Relaxed crystal structures

Ti3NbAl2C2 (R-3m), no spin, relaxed in r2SCAN:
{"group": "R-3m", "cell": {"a": 6.126, "c": 20.814}, "sites": [["Ti", "18h", 0.1665, 0.8335, 0.0562], ["Nb", "6c", 0, 0, 0.2752], ["C", "3a", 0, 0, 0], ["C", "9e", 0.5, 0, 0], ["Al", "3b", 0, 0, 0.5], ["Al", "9d", 0.5, 0, 0.5]]}

Ti3NbC2 (R-3m), relaxed in LDA:
{"group": "R-3m", "cell": {"a": 6.101, "c": 14.273}, "sites": [["Ti", "18h", 0.1662, 0.8338, 0.079], ["Nb", "6c", 0, 0, 0.2508], ["C", "3a", 0, 0, 0], ["C", "9e", 0.5, 0, 0]]}
